Relaxed structures from a DFT study of the reaction O-H* + HfBr4 → O-HfBr3* + HBr (first ligand exchange) on α-cristobalite SiO2(101) with 4.9 single silanols per nm²

They can include metastable forms and reference structures, such as a clean host or a free molecule. Learned potentials proposed many of the starting structures, and made any amorphous part.

A slab (Br3H15HfO64Si32), relaxed in r2SCAN+rVV10 with the first 40 atoms held:
115
Lattice="12.8567 0 0 -2.0524 12.6918 0 0 0 25" pbc="T T F"
H 7.08 2.814 6
H 3.353 5.987 6
H -0.375 9.16 6
H 8.755 12.333 6
H 1.73 0.184 6.474
H 10.859 3.357 6.474
H 7.132 6.53 6.474
H 3.405 9.703 6.474
O 5.86 1.102 7.332
O 2.133 4.275 7.332
O 11.262 7.448 7.332
O 7.535 10.621 7.332
Si 6.589 2.542 7.355
Si 2.862 5.715 7.355
Si -0.866 8.888 7.355
Si 8.264 12.061 7.355
Si 2.254 0.294 7.843
O 9.266 0.518 7.774
Si 11.383 3.467 7.843
O 5.539 3.691 7.774
Si 7.656 6.64 7.843
O 1.812 6.864 7.774
Si 3.929 9.813 7.843
O 10.942 10.037 7.774
O 0 2.816 7.898
O 9.129 5.989 7.898
O 5.402 9.162 7.898
O 1.675 12.335 7.898
Si 5.232 0.017 8.345
O 2.383 1.84 8.29
Si 1.505 3.19 8.345
O 11.512 5.013 8.29
Si 10.634 6.363 8.345
O 7.785 8.186 8.29
Si 6.907 9.536 8.345
O 4.058 11.358 8.29
O 7.806 2.577 8.414
O 4.078 5.75 8.414
O 0.351 8.923 8.414
O 9.48 12.096 8.414
Si 1.65 8.063 8.849
Si 9.104 1.717 8.855
O 10.407 2.673 8.866
Si 5.379 4.894 8.854
O 6.681 5.849 8.863
O 2.951 9.022 8.863
Si 10.782 11.237 8.854
O -0.776 12.197 8.862
O 5.223 0.671 9.824
O 1.508 3.828 9.824
O 10.642 6.997 9.829
O 6.949 10.198 9.812
O 1.458 7.465 10.335
O 8.904 1.137 10.353
O 5.197 4.339 10.36
O 10.621 10.653 10.353
O 5.484 8.512 11.174
Si 6.269 9.925 11.239
Si 4.548 0.456 11.271
O 0.038 2.198 11.274
Si 0.835 3.608 11.27
O 9.224 5.337 11.285
Si 9.989 6.765 11.283
O 1.688 11.746 11.256
O -0.167 4.831 11.597
O 8.968 7.972 11.618
O 5.225 11.116 11.572
O 3.578 1.683 11.652
Si 9.389 1.33 11.889
Si 5.681 4.564 11.892
Si 1.949 7.703 11.859
Si 11.084 10.877 11.892
O 10.86 0.72 12.123
O 7.14 3.931 12.137
O 3.425 7.099 12.099
O 2.073 9.278 12.178
O -0.308 10.265 12.186
O -1.658 12.448 12.238
O 9.493 2.891 12.276
O 5.816 6.131 12.266
Si 4.966 7.498 12.336
O 5.741 0.427 12.374
Si 12.401 1.12 12.389
O 2.001 3.641 12.385
Si 8.689 4.285 12.406
O 11.158 6.816 12.401
O 7.41 9.955 12.381
Si 1.248 10.65 12.372
Si 5.002 12.252 12.693
O 8.339 0.517 12.833
Si 3.339 2.828 12.785
O 4.614 3.819 12.848
Si -0.376 5.953 12.751
O 0.906 6.939 12.829
Si 8.741 9.11 12.752
O 10.012 10.106 12.827
O 5.175 8.259 13.765
O 1.643 11.261 13.817
O -0.256 1.76 13.868
O 8.904 4.931 13.881
O 4.61 11.434 14.098
O 2.998 2.186 14.23
H 9.796 4.872 14.245
O -0.719 5.257 14.179
H 6.033 8.141 14.195
O 8.376 8.436 14.185
H 4.916 10.511 14.155
H 0.596 1.619 14.297
H -0.194 4.502 14.462
H 8.898 7.691 14.495
H 3.721 2.048 14.861
Hf 2.647 11.707 15.394
Br 5.798 1.285 15.728
Br 3.543 9.701 16.545
Br 0.688 12.174 16.851

A slab (Br3H15HfO64Si32), relaxed in r2SCAN+rVV10 with the first 40 atoms held:
115
Lattice="12.8567 0 0 -2.0524 12.6918 0 0 0 25" pbc="T T F"
H 7.08 2.814 6
H 3.353 5.987 6
H -0.375 9.16 6
H 8.755 12.333 6
H 1.73 0.184 6.474
H 10.859 3.357 6.474
H 7.132 6.53 6.474
H 3.405 9.703 6.474
O 5.86 1.102 7.332
O 2.133 4.275 7.332
O 11.262 7.448 7.332
O 7.535 10.621 7.332
Si 6.589 2.542 7.355
Si 2.862 5.715 7.355
Si -0.866 8.888 7.355
Si 8.264 12.061 7.355
Si 2.254 0.294 7.843
O 9.266 0.518 7.774
Si 11.383 3.467 7.843
O 5.539 3.691 7.774
Si 7.656 6.64 7.843
O 1.812 6.864 7.774
Si 3.929 9.813 7.843
O 10.942 10.037 7.774
O 0 2.816 7.898
O 9.129 5.989 7.898
O 5.402 9.162 7.898
O 1.675 12.335 7.898
Si 5.232 0.017 8.345
O 2.383 1.84 8.29
Si 1.505 3.19 8.345
O 11.512 5.013 8.29
Si 10.634 6.363 8.345
O 7.785 8.186 8.29
Si 6.907 9.536 8.345
O 4.058 11.358 8.29
O 7.806 2.577 8.414
O 4.078 5.75 8.414
O 0.351 8.923 8.414
O 9.48 12.096 8.414
Si 9.102 1.718 8.848
Si 5.378 4.894 8.849
Si 10.776 11.24 8.849
O 10.408 2.67 8.865
O 6.681 5.847 8.866
Si 1.648 8.067 8.859
O 2.956 9.015 8.863
O -0.772 12.189 8.866
O 5.302 0.656 9.826
O 1.558 3.784 9.848
O 10.647 6.991 9.832
O 6.938 10.155 9.832
O 8.875 1.129 10.332
O 5.178 4.32 10.345
O 10.54 10.686 10.345
O 1.437 7.537 10.373
O 1.875 11.543 11.121
O 0.069 2.105 11.22
Si 4.658 0.29 11.251
Si 0.897 3.492 11.289
O 9.27 5.291 11.277
Si 10.029 6.721 11.299
O 5.543 8.448 11.273
Si 6.322 9.868 11.291
O 3.569 1.432 11.626
O 5.276 11.051 11.643
O -0.078 4.714 11.661
O 9.007 7.908 11.681
Si 9.405 1.305 11.849
Si 5.701 4.482 11.868
Si 1.946 7.678 11.907
Si 11.08 10.844 11.86
O 10.865 0.634 11.999
O 7.172 3.858 12.047
O 3.427 7.061 12.046
O -0.294 10.217 11.951
O 9.556 2.86 12.248
Si 12.382 1.062 12.339
O 5.769 6.021 12.334
Si 1.227 10.612 12.284
O -1.65 12.396 12.314
O 5.78 0.31 12.415
O 2.058 3.399 12.429
Si 8.709 4.233 12.376
O 11.227 6.724 12.383
Si 4.964 7.419 12.39
O 2.045 9.227 12.391
O 7.492 9.899 12.396
Si 3.428 2.608 12.708
O 8.37 0.539 12.827
O 4.668 3.626 12.79
Si -0.332 5.854 12.787
Si 8.814 9.057 12.816
O 10.094 10.043 12.844
Si 5.088 12.186 12.776
O 0.941 6.848 12.86
O 1.327 11.509 13.636
O 12.523 1.83 13.767
O 8.798 4.851 13.867
O 5.204 8.019 13.877
H 4.924 8.918 14.087
O 3.391 1.856 14.206
O -0.665 5.144 14.208
H 9.665 5.067 14.228
O 4.913 11.383 14.177
H -0.414 4.218 14.303
O 8.666 8.446 14.3
H 0.016 1.333 14.52
H 7.857 7.969 14.505
H 3.936 2.351 14.843
H 4.946 11.876 15.004
Hf 1.507 12.419 15.301
Br 5.555 1.077 16.194
Br 1.312 0.232 16.268
Br 2.055 10.418 16.649
